Relaxed structures: R32 Ni3S2(01-12) on P63mc InN(11-20)

3 cells of Ni3S2(01-12) on 2 of InN(11-20), with [2-1-10] along [0001]; the film is strained by +1.7% and +1.1% in the plane and −1.2% along its normal. The learned potential PET-MAD placed the film on the substrate, for up to three pairs of terminations. DFT then relaxed up to 6 Å on each side of the interface, with the rest of the substrate held and the rest of the film rigid, and the same atoms of each slab alone.

The interface (52 In, 52 N, 45 Ni and 30 S atoms), relaxed in r2SCAN+rVV10:
179
Lattice="5.723 0 0 0 12.2644 0 0 0 50.4" pbc="T T F"
N 0.712 1.997 7.411
N 3.573 4.13 7.414
N 0.712 8.13 7.411
N 3.573 10.263 7.414
In 2.737 2.245 7.661
In 5.599 3.882 7.664
In 2.737 8.377 7.661
In 5.599 10.014 7.664
In 0.01 0.993 9.164
N 3.57 1.031 9.209
N 0.709 5.1 9.209
In 2.872 5.137 9.166
In 0.01 7.125 9.164
N 3.57 7.163 9.209
N 0.709 11.232 9.209
In 2.872 11.269 9.166
N 0.695 2.032 10.965
In 2.865 2.053 11.003
In 0.003 4.077 11.004
N 3.556 4.099 10.966
N 0.695 8.164 10.965
In 2.865 8.185 11.003
In 0.003 10.209 11.004
N 3.556 10.231 10.966
In 0.011 1.022 12.745
N 3.566 1.022 12.745
N 0.705 5.11 12.745
In 2.872 5.11 12.745
In 0.011 7.154 12.745
N 3.566 7.154 12.745
N 0.705 11.242 12.745
In 2.872 11.242 12.745
N 0.705 2.044 14.515
In 2.872 2.044 14.515
In 0.011 4.088 14.515
N 3.566 4.088 14.515
N 0.705 8.176 14.515
In 2.872 8.176 14.515
In 0.011 10.22 14.515
N 3.566 10.22 14.515
In 0.011 1.022 16.285
N 3.566 1.022 16.285
N 0.705 5.11 16.285
In 2.872 5.11 16.285
In 0.011 7.154 16.285
N 3.566 7.154 16.285
N 0.705 11.242 16.285
In 2.872 11.242 16.285
N 0.705 2.044 18.055
In 2.872 2.044 18.055
In 0.011 4.088 18.055
N 3.566 4.088 18.055
N 0.705 8.176 18.055
In 2.872 8.176 18.055
In 0.011 10.22 18.055
N 3.566 10.22 18.055
In 0.011 1.022 19.826
N 3.566 1.022 19.826
N 0.705 5.11 19.826
In 2.872 5.11 19.826
In 0.011 7.154 19.826
N 3.566 7.154 19.826
N 0.705 11.242 19.826
In 2.872 11.242 19.826
N 0.705 2.044 21.596
In 2.872 2.044 21.596
In 0.011 4.088 21.596
N 3.566 4.088 21.596
N 0.705 8.176 21.596
In 2.872 8.176 21.596
In 0.011 10.22 21.596
N 3.566 10.22 21.596
In 0.011 1.022 23.366
N 3.566 1.022 23.366
N 0.705 5.11 23.366
In 2.872 5.11 23.366
In 0.011 7.154 23.366
N 3.566 7.154 23.366
N 0.705 11.242 23.366
In 2.872 11.242 23.366
In 2.866 2.054 25.131
In 0.004 4.055 25.114
N 3.565 4.093 25.118
N 0.702 8.179 25.129
In 2.867 8.152 25.144
In 0.001 10.218 25.124
N 3.565 10.181 25.099
N 0.697 2.012 25.175
N 3.58 0.947 26.829
In 2.848 11.2 26.845
N 0.717 5.123 26.854
In 2.873 5.111 26.897
In 0.007 7.15 26.889
N 0.692 11.212 26.923
In 0.003 0.996 26.979
N 3.562 7.164 26.951
N 3.605 3.812 28.42
In 0.037 4.127 28.599
In 5.722 10.102 28.64
N 3.55 10.294 28.635
In 2.888 1.82 28.66
N 0.769 2.111 28.686
N 0.743 8.077 28.673
In 2.908 8.223 28.744
Ni 3.541 11.743 29.888
Ni 0.166 6.878 30.041
Ni 3.636 4.592 30.078
Ni 0.586 2.257 30.58
Ni 5.646 11.204 30.927
Ni 3.853 7.549 31.128
S 4.766 0.927 31.15
S 2.174 3.485 31.377
S 1.978 11.448 31.383
S 4.932 5.546 31.455
S 1.764 7.394 31.507
S 4.831 9.39 31.577
Ni 2.7 1.285 31.752
Ni 2.761 5.498 32.133
Ni 2.731 9.507 32.144
Ni 0.615 4.365 32.728
Ni 0.552 0.447 32.757
Ni 0.558 8.504 32.915
Ni 2.801 3.35 33.485
Ni 2.73 11.604 33.502
Ni 2.742 7.477 33.599
S 2.036 1.357 34.162
S 4.92 3.421 34.211
S 2.046 5.414 34.236
S 4.904 11.66 34.24
S 4.886 7.497 34.303
S 2.033 9.568 34.27
Ni 5.635 1.419 34.925
Ni 5.639 5.47 34.909
Ni 5.634 9.612 34.949
Ni 3.455 0.386 35.641
Ni 3.455 4.474 35.641
Ni 3.455 8.562 35.641
Ni 5.634 3.436 36.36
Ni 5.634 7.524 36.36
Ni 5.634 11.612 36.36
S 4.903 1.409 37.035
S 4.903 5.497 37.035
S 4.903 9.585 37.035
S 2.044 3.483 37.068
S 2.044 7.571 37.068
S 2.044 11.659 37.068
Ni 2.764 1.45 37.742
Ni 2.764 5.538 37.742
Ni 2.764 9.627 37.742
Ni 0.588 0.448 38.477
Ni 0.588 4.536 38.477
Ni 0.588 8.624 38.477
Ni 2.777 3.485 39.167
Ni 2.777 7.573 39.167
Ni 2.777 11.661 39.167
S 2.047 1.464 39.834
S 2.047 5.552 39.834
S 2.047 9.641 39.834
S 4.917 3.579 39.91
S 4.917 7.667 39.91
S 4.917 11.755 39.91
Ni 5.638 1.58 40.608
Ni 5.638 5.668 40.608
Ni 5.638 9.757 40.608
Ni 3.463 0.469 41.255
Ni 3.463 4.557 41.255
Ni 3.463 8.645 41.255
Ni 5.651 3.665 42.108
Ni 5.651 7.753 42.108
Ni 5.651 11.841 42.108
S 4.802 1.609 42.635
S 4.802 5.697 42.635
S 4.802 9.785 42.635
S 1.999 3.92 42.857
S 1.999 8.008 42.857
S 1.999 12.096 42.857
Ni 2.684 1.92 43.013
Ni 2.684 6.009 43.013
Ni 2.684 10.097 43.013

The strained slab of R32 Ni3S2(01-12) alone (45 Ni and 30 S atoms), relaxed in r2SCAN+rVV10:
75
Lattice="5.723 0 0 0 12.2644 0 0 0 25.6" pbc="T T F"
S 4.235 1.361 6.608
S 4.235 5.449 6.608
S 4.235 9.537 6.608
Ni 3.49 3.447 6.959
Ni 3.49 7.535 6.959
Ni 3.49 11.623 6.959
S 1.39 3.235 7.422
S 1.39 7.323 7.422
S 1.39 11.412 7.422
Ni 2.514 1.395 7.977
Ni 2.514 5.483 7.977
Ni 2.514 9.571 7.977
Ni 5.195 2.347 8.251
Ni 5.195 6.435 8.251
Ni 5.195 10.524 8.251
Ni 0.591 0.289 8.982
Ni 0.591 4.378 8.982
Ni 0.591 8.466 8.982
Ni 2.814 3.39 9.473
Ni 2.814 7.478 9.473
Ni 2.814 11.566 9.473
S 2.052 1.373 10.221
S 2.052 5.461 10.221
S 2.052 9.549 10.221
S 4.874 3.401 10.251
S 4.874 7.489 10.251
S 4.874 11.577 10.251
Ni 5.636 1.423 10.951
Ni 5.636 5.511 10.951
Ni 5.636 9.599 10.951
Ni 3.428 0.386 11.64
Ni 3.428 4.474 11.64
Ni 3.428 8.562 11.64
Ni 5.607 3.436 12.359
Ni 5.607 7.524 12.359
Ni 5.607 11.612 12.359
S 4.875 1.408 13.034
S 4.875 5.496 13.034
S 4.875 9.585 13.034
S 2.017 3.482 13.067
S 2.017 7.57 13.067
S 2.017 11.658 13.067
Ni 2.736 1.45 13.741
Ni 2.736 5.538 13.741
Ni 2.736 9.626 13.741
Ni 0.56 0.447 14.476
Ni 0.56 4.535 14.476
Ni 0.56 8.623 14.476
Ni 2.75 3.484 15.166
Ni 2.75 7.572 15.166
Ni 2.75 11.66 15.166
S 2.02 1.464 15.833
S 2.02 5.552 15.833
S 2.02 9.64 15.833
S 4.889 3.579 15.909
S 4.889 7.667 15.909
S 4.889 11.755 15.909
Ni 5.611 1.58 16.607
Ni 5.611 5.668 16.607
Ni 5.611 9.756 16.607
Ni 3.436 0.469 17.254
Ni 3.436 4.557 17.254
Ni 3.436 8.645 17.254
Ni 5.624 3.664 18.107
Ni 5.624 7.752 18.107
Ni 5.624 11.84 18.107
S 4.775 1.608 18.634
S 4.775 5.696 18.634
S 4.775 9.784 18.634
S 1.971 3.919 18.856
S 1.971 8.007 18.856
S 1.971 12.095 18.856
Ni 2.657 1.92 19.012
Ni 2.657 6.008 19.012
Ni 2.657 10.096 19.012

The interface (52 In, 52 N, 45 Ni and 30 S atoms), relaxed in r2SCAN+rVV10:
179
Lattice="5.723 0 0 0 12.2644 0 0 0 50.4" pbc="T T F"
N 0.712 1.997 7.265
N 3.573 4.13 7.268
N 0.712 8.13 7.265
N 3.573 10.263 7.268
In 2.737 2.245 7.514
In 5.599 3.882 7.517
In 2.737 8.377 7.514
In 5.599 10.014 7.517
In 0.01 0.993 9.017
In 2.872 5.137 9.019
In 0.01 7.125 9.017
In 2.872 11.269 9.019
N 3.57 1.031 9.062
N 0.709 5.1 9.063
N 3.57 7.163 9.062
N 0.709 11.232 9.063
N 0.695 2.032 10.818
N 3.556 4.099 10.819
N 0.695 8.164 10.818
N 3.556 10.231 10.819
In 2.865 2.053 10.856
In 0.003 4.077 10.857
In 2.865 8.185 10.856
In 0.003 10.209 10.857
In 0.011 1.022 12.598
N 3.566 1.022 12.598
N 0.705 5.11 12.598
In 2.872 5.11 12.598
In 0.011 7.154 12.598
N 3.566 7.154 12.598
N 0.705 11.242 12.598
In 2.872 11.242 12.598
N 0.705 2.044 14.368
In 2.872 2.044 14.368
In 0.011 4.088 14.368
N 3.566 4.088 14.368
N 0.705 8.176 14.368
In 2.872 8.176 14.368
In 0.011 10.22 14.368
N 3.566 10.22 14.368
In 0.011 1.022 16.138
N 3.566 1.022 16.138
N 0.705 5.11 16.138
In 2.872 5.11 16.138
In 0.011 7.154 16.138
N 3.566 7.154 16.138
N 0.705 11.242 16.138
In 2.872 11.242 16.138
N 0.705 2.044 17.908
In 2.872 2.044 17.908
In 0.011 4.088 17.908
N 3.566 4.088 17.908
N 0.705 8.176 17.908
In 2.872 8.176 17.908
In 0.011 10.22 17.908
N 3.566 10.22 17.908
In 0.011 1.022 19.679
N 3.566 1.022 19.679
N 0.705 5.11 19.679
In 2.872 5.11 19.679
In 0.011 7.154 19.679
N 3.566 7.154 19.679
N 0.705 11.242 19.679
In 2.872 11.242 19.679
N 0.705 2.044 21.449
In 2.872 2.044 21.449
In 0.011 4.088 21.449
N 3.566 4.088 21.449
N 0.705 8.176 21.449
In 2.872 8.176 21.449
In 0.011 10.22 21.449
N 3.566 10.22 21.449
In 0.011 1.022 23.219
N 3.566 1.022 23.219
N 0.705 5.11 23.219
In 2.872 5.11 23.219
In 0.011 7.154 23.219
N 3.566 7.154 23.219
N 0.705 11.242 23.219
In 2.872 11.242 23.219
N 0.7 2.054 24.994
In 2.869 2.054 24.977
N 3.564 4.087 24.963
In 5.722 4.099 24.985
N 0.698 8.152 25.026
In 2.868 8.169 24.971
N 3.559 10.202 24.953
In 5.721 10.199 24.991
N 3.558 0.995 26.739
In 5.71 0.979 26.724
N 3.586 7.105 26.737
In 2.847 11.235 26.73
N 0.715 5.119 26.765
In 2.874 5.077 26.771
In 0.019 7.149 26.833
N 0.689 11.225 26.765
In 2.878 8.307 28.319
In 2.859 2.09 28.442
N 3.6 4.014 28.418
In 5.685 3.997 28.431
N 3.559 10.239 28.418
N 0.732 1.952 28.496
N 0.744 8.297 28.536
In 5.639 10.295 28.56
Ni 0.374 0.965 30.049
Ni 1.031 7.932 30.355
Ni 0.296 4.617 30.878
S 5.231 6.627 30.913
S 2.501 0.962 31.034
S 5.477 11.318 30.967
S 5.336 2.673 31.097
S 2.427 4.986 31.077
S 2.593 9.211 31.133
Ni 3.207 7.069 31.519
Ni 3.343 11.221 31.609
Ni 3.282 2.998 31.69
Ni 1.15 10.25 32.396
Ni 1.137 1.969 32.486
Ni 1.081 6.224 32.453
Ni 3.293 5.08 33.122
Ni 3.325 0.968 33.159
Ni 3.346 9.148 33.158
S 2.614 3.037 33.85
S 2.597 7.136 33.827
S 5.484 9.226 33.85
S 2.62 11.213 33.818
S 5.454 1.01 33.903
S 5.458 5.141 33.899
Ni 0.492 3.104 34.548
Ni 0.488 11.276 34.546
Ni 0.465 7.213 34.571
Ni 4.029 2.071 35.262
Ni 4.006 6.149 35.253
Ni 4.03 10.242 35.26
Ni 0.476 1.045 35.987
Ni 0.476 5.133 35.987
Ni 0.476 9.222 35.987
S 2.609 1.092 36.695
S 5.468 3.106 36.662
S 2.609 5.18 36.695
S 5.468 7.194 36.662
S 2.609 9.268 36.695
S 5.468 11.282 36.662
Ni 3.329 3.148 37.369
Ni 3.329 7.236 37.369
Ni 3.329 11.324 37.369
Ni 1.159 2.123 38.09
Ni 1.159 6.211 38.09
Ni 1.159 10.299 38.09
Ni 3.334 1.066 38.776
Ni 3.334 5.154 38.776
Ni 3.334 9.242 38.776
S 5.509 1.15 39.498
S 2.584 3.208 39.489
S 5.509 5.238 39.498
S 2.584 7.296 39.489
S 5.509 9.326 39.498
S 2.584 11.384 39.489
Ni 0.531 3.24 40.263
Ni 0.531 7.328 40.263
Ni 0.531 11.416 40.263
Ni 4.034 2.219 40.706
Ni 4.034 6.307 40.706
Ni 4.034 10.395 40.706
Ni 2.911 0.168 41.476
Ni 2.911 4.256 41.476
Ni 2.911 8.344 41.476
Ni 0.259 1.173 41.742
Ni 0.259 5.261 41.742
Ni 0.259 9.349 41.742
S 4.894 3.398 42.206
S 4.894 7.486 42.206
S 4.894 11.574 42.206
Ni 1.201 3.189 42.87
Ni 1.201 7.277 42.87
Ni 1.201 11.366 42.87
S 1.963 1.169 43.139
S 1.963 5.257 43.139
S 1.963 9.345 43.139

The strained slab of R32 Ni3S2(01-12) alone (45 Ni and 30 S atoms), relaxed in r2SCAN+rVV10:
75
Lattice="5.723 0 0 0 12.2644 0 0 0 25.6" pbc="T T F"
S 5.246 2.373 6.677
S 5.245 6.461 6.677
S 5.244 10.55 6.678
S 2.365 0.835 6.944
S 2.364 4.923 6.943
S 2.362 9.01 6.944
Ni 0.261 0.256 7.005
Ni 0.26 4.344 7.004
Ni 0.256 8.432 7.008
Ni 3.28 2.934 7.472
Ni 3.28 7.022 7.472
Ni 3.278 11.111 7.472
Ni 1.07 2.095 8.315
Ni 1.07 6.182 8.315
Ni 1.069 10.271 8.316
Ni 3.303 0.952 8.955
Ni 3.304 5.04 8.954
Ni 3.304 9.128 8.953
S 2.585 3.038 9.677
S 2.585 7.127 9.677
S 2.585 11.215 9.677
S 5.446 1.048 9.756
S 5.446 5.136 9.756
S 5.446 9.225 9.756
Ni 0.453 3.125 10.426
Ni 0.453 7.213 10.426
Ni 0.453 11.302 10.427
Ni 3.979 2.058 11.104
Ni 3.979 6.146 11.104
Ni 3.979 10.233 11.104
Ni 0.435 1.048 11.85
Ni 0.435 5.137 11.85
Ni 0.435 9.225 11.85
S 5.427 3.109 12.525
S 5.427 7.197 12.525
S 5.427 11.286 12.525
S 2.568 1.095 12.558
S 2.568 5.183 12.558
S 2.568 9.271 12.558
Ni 3.288 3.151 13.232
Ni 3.288 7.239 13.232
Ni 3.288 11.327 13.232
Ni 1.118 2.126 13.953
Ni 1.118 6.214 13.953
Ni 1.118 10.302 13.953
Ni 3.294 1.069 14.639
Ni 3.294 5.157 14.639
Ni 3.294 9.245 14.639
S 5.468 1.153 15.361
S 2.544 3.211 15.352
S 5.468 5.241 15.361
S 2.544 7.299 15.352
S 5.468 9.329 15.361
S 2.544 11.387 15.352
Ni 0.49 3.243 16.127
Ni 0.49 7.332 16.127
Ni 0.49 11.42 16.127
Ni 3.994 2.222 16.569
Ni 3.994 6.31 16.569
Ni 3.994 10.398 16.569
Ni 2.871 0.171 17.339
Ni 2.871 4.259 17.339
Ni 2.871 8.347 17.339
Ni 0.219 1.176 17.605
Ni 0.219 5.264 17.605
Ni 0.219 9.352 17.605
S 4.854 3.401 18.069
S 4.854 7.489 18.069
S 4.854 11.577 18.069
Ni 1.16 3.192 18.733
Ni 1.16 7.28 18.733
Ni 1.16 11.369 18.733
S 1.923 1.172 19.002
S 1.923 5.26 19.002
S 1.923 9.348 19.002

The interface (52 In, 52 N, 45 Ni and 30 S atoms), relaxed in r2SCAN+rVV10:
179
Lattice="5.723 0 0 0 12.2644 0 0 0 50.4" pbc="T T F"
N 0.712 1.997 6.758
N 3.573 4.13 6.761
N 0.712 8.13 6.758
N 3.573 10.263 6.761
In 2.737 2.245 7.007
In 5.599 3.882 7.011
In 2.737 8.377 7.007
In 5.599 10.014 7.011
In 0.01 0.993 8.51
In 2.872 5.137 8.513
In 0.01 7.125 8.51
In 2.872 11.269 8.513
N 3.57 1.031 8.555
N 0.709 5.1 8.556
N 3.57 7.163 8.555
N 0.709 11.232 8.556
N 0.695 2.032 10.312
In 2.865 2.053 10.35
N 3.556 4.099 10.312
N 0.695 8.164 10.312
In 2.865 8.185 10.35
N 3.556 10.231 10.312
In 0.003 4.077 10.35
In 0.003 10.209 10.35
In 0.011 1.022 12.091
N 3.566 1.022 12.091
N 0.705 5.11 12.091
In 2.872 5.11 12.091
In 0.011 7.154 12.091
N 3.566 7.154 12.091
N 0.705 11.242 12.091
In 2.872 11.242 12.091
N 0.705 2.044 13.861
In 2.872 2.044 13.861
In 0.011 4.088 13.861
N 3.566 4.088 13.861
N 0.705 8.176 13.861
In 2.872 8.176 13.861
In 0.011 10.22 13.861
N 3.566 10.22 13.861
In 0.011 1.022 15.632
N 3.566 1.022 15.632
N 0.705 5.11 15.632
In 2.872 5.11 15.632
In 0.011 7.154 15.632
N 3.566 7.154 15.632
N 0.705 11.242 15.632
In 2.872 11.242 15.632
N 0.705 2.044 17.402
In 2.872 2.044 17.402
In 0.011 4.088 17.402
N 3.566 4.088 17.402
N 0.705 8.176 17.402
In 2.872 8.176 17.402
In 0.011 10.22 17.402
N 3.566 10.22 17.402
In 0.011 1.022 19.172
N 3.566 1.022 19.172
N 0.705 5.11 19.172
In 2.872 5.11 19.172
In 0.011 7.154 19.172
N 3.566 7.154 19.172
N 0.705 11.242 19.172
In 2.872 11.242 19.172
N 0.705 2.044 20.942
In 2.872 2.044 20.942
In 0.011 4.088 20.942
N 3.566 4.088 20.942
N 0.705 8.176 20.942
In 2.872 8.176 20.942
In 0.011 10.22 20.942
N 3.566 10.22 20.942
In 0.011 1.022 22.712
N 3.566 1.022 22.712
N 0.705 5.11 22.712
In 2.872 5.11 22.712
In 0.011 7.154 22.712
N 3.566 7.154 22.712
N 0.705 11.242 22.712
In 2.872 11.242 22.712
In 2.857 8.212 24.429
N 0.698 2.045 24.468
In 2.861 2.059 24.458
In 0.006 4.09 24.487
N 3.559 4.096 24.498
N 0.7 8.2 24.461
In 0.02 10.239 24.513
N 3.576 10.246 24.487
N 3.586 7.142 26.132
N 3.587 1.055 26.234
In 2.872 11.313 26.212
In 0.02 1.04 26.281
N 0.682 5.143 26.271
In 2.843 5.144 26.251
In 0.006 7.191 26.259
N 0.72 11.26 26.326
In 2.791 8.098 27.825
N 3.702 10.117 27.812
N 0.745 2.126 27.932
In 2.797 2.171 27.892
In 5.653 4.034 27.95
N 0.731 8.138 28.006
N 3.522 4.196 28.05
In 0.186 10.153 28.117
S 3.405 10.464 29.492
S 3.984 6.652 29.695
S 4.332 1.782 29.851
Ni 3.516 4.535 29.937
Ni 3.137 8.6 30.437
Ni 3.701 12.213 30.588
Ni 5.184 10.213 30.717
Ni 5.294 3.256 31.04
Ni 5.291 7.63 31.086
Ni 3.049 2.257 31.614
Ni 3.01 6.452 31.673
Ni 3.052 10.446 32.045
S 3.763 4.394 32.193
S 0.955 2.36 32.388
S 0.894 6.506 32.365
S 0.864 10.652 32.389
S 3.741 8.449 32.54
S 3.73 0.338 32.641
Ni 0.164 4.494 33.02
Ni 0.153 0.368 33.117
Ni 0.154 8.624 33.134
Ni 2.358 3.454 33.733
Ni 2.293 7.474 33.84
Ni 2.262 11.655 33.936
Ni 0.164 2.447 34.513
Ni 0.135 6.501 34.513
Ni 0.123 10.609 34.556
S 0.879 4.476 35.166
S 0.868 8.577 35.231
S 0.855 0.43 35.267
S 3.729 2.472 35.254
S 3.729 6.56 35.254
S 3.729 10.648 35.254
Ni 3.009 0.44 35.928
Ni 3.009 4.528 35.928
Ni 3.009 8.616 35.928
Ni 5.18 3.503 36.649
Ni 5.18 7.592 36.649
Ni 5.18 11.68 36.649
Ni 3.001 2.465 37.368
Ni 3.001 6.553 37.368
Ni 3.001 10.642 37.368
S 3.732 0.438 38.043
S 3.732 4.526 38.043
S 3.732 8.614 38.043
S 0.868 2.511 38.076
S 0.868 6.6 38.076
S 0.868 10.688 38.076
Ni 0.146 0.498 38.754
Ni 0.146 4.586 38.754
Ni 0.146 8.674 38.754
Ni 2.312 3.542 39.48
Ni 2.312 7.63 39.48
Ni 2.312 11.718 39.48
Ni 0.121 2.533 40.189
Ni 0.121 6.621 40.189
Ni 0.121 10.709 40.189
S 0.879 0.531 40.846
S 0.879 4.619 40.846
S 0.879 8.707 40.846
S 3.712 2.556 40.893
S 3.712 6.644 40.893
S 3.712 10.732 40.893
Ni 2.909 0.517 41.606
Ni 2.909 4.605 41.606
Ni 2.909 8.693 41.606
Ni 5.166 3.8 42.13
Ni 5.166 7.888 42.13
Ni 5.166 11.976 42.13
Ni 3.357 2.478 43.016
Ni 3.357 6.566 43.016
Ni 3.357 10.654 43.016
S 3.791 0.437 43.658
S 3.791 4.525 43.658
S 3.791 8.613 43.658

The strained slab of R32 Ni3S2(01-12) alone (45 Ni and 30 S atoms), relaxed in r2SCAN+rVV10:
75
Lattice="5.723 0 0 0 12.2644 0 0 0 28" pbc="T T F"
S 3.848 2.498 7.015
S 3.848 6.587 7.015
S 3.848 10.675 7.015
Ni 3.344 0.459 7.621
Ni 3.344 4.547 7.621
Ni 3.344 8.635 7.621
Ni 5.196 3.295 8.509
Ni 5.196 7.383 8.509
Ni 5.196 11.471 8.509
Ni 2.954 2.43 9.053
Ni 2.954 6.518 9.053
Ni 2.954 10.606 9.053
S 3.703 0.399 9.765
S 0.887 2.407 9.787
S 3.703 4.487 9.765
S 0.887 6.495 9.787
S 3.703 8.575 9.765
S 0.887 10.583 9.787
Ni 0.121 0.42 10.478
Ni 0.121 4.508 10.478
Ni 0.121 8.596 10.478
Ni 2.314 3.484 11.173
Ni 2.314 7.572 11.173
Ni 2.314 11.66 11.173
Ni 0.144 2.446 11.899
Ni 0.144 6.534 11.899
Ni 0.144 10.623 11.899
S 0.881 0.421 12.585
S 3.734 2.511 12.604
S 0.881 4.509 12.585
S 3.734 6.599 12.604
S 0.881 8.597 12.585
S 3.734 10.688 12.604
Ni 3.014 0.479 13.278
Ni 3.014 4.567 13.278
Ni 3.014 8.655 13.278
Ni 5.184 3.543 13.999
Ni 5.184 7.631 13.999
Ni 5.184 11.719 13.999
Ni 3.006 2.505 14.718
Ni 3.006 6.593 14.718
Ni 3.006 10.681 14.718
S 3.737 0.477 15.392
S 0.873 2.551 15.426
S 3.737 4.566 15.392
S 0.873 6.639 15.426
S 3.737 8.654 15.392
S 0.873 10.727 15.426
Ni 0.151 0.537 16.104
Ni 0.151 4.625 16.104
Ni 0.151 8.713 16.104
Ni 2.317 3.581 16.83
Ni 2.317 7.669 16.83
Ni 2.317 11.758 16.83
Ni 0.126 2.572 17.538
Ni 0.126 6.66 17.538
Ni 0.126 10.748 17.538
S 0.884 0.57 18.195
S 3.717 2.595 18.243
S 0.884 4.658 18.195
S 3.717 6.684 18.243
S 0.884 8.746 18.195
S 3.717 10.772 18.243
Ni 2.914 0.556 18.956
Ni 2.914 4.644 18.956
Ni 2.914 8.732 18.956
Ni 5.17 3.839 19.48
Ni 5.17 7.927 19.48
Ni 5.17 12.015 19.48
Ni 3.361 2.517 20.366
Ni 3.361 6.606 20.366
Ni 3.361 10.694 20.366
S 3.796 0.476 21.008
S 3.796 4.564 21.008
S 3.796 8.652 21.008
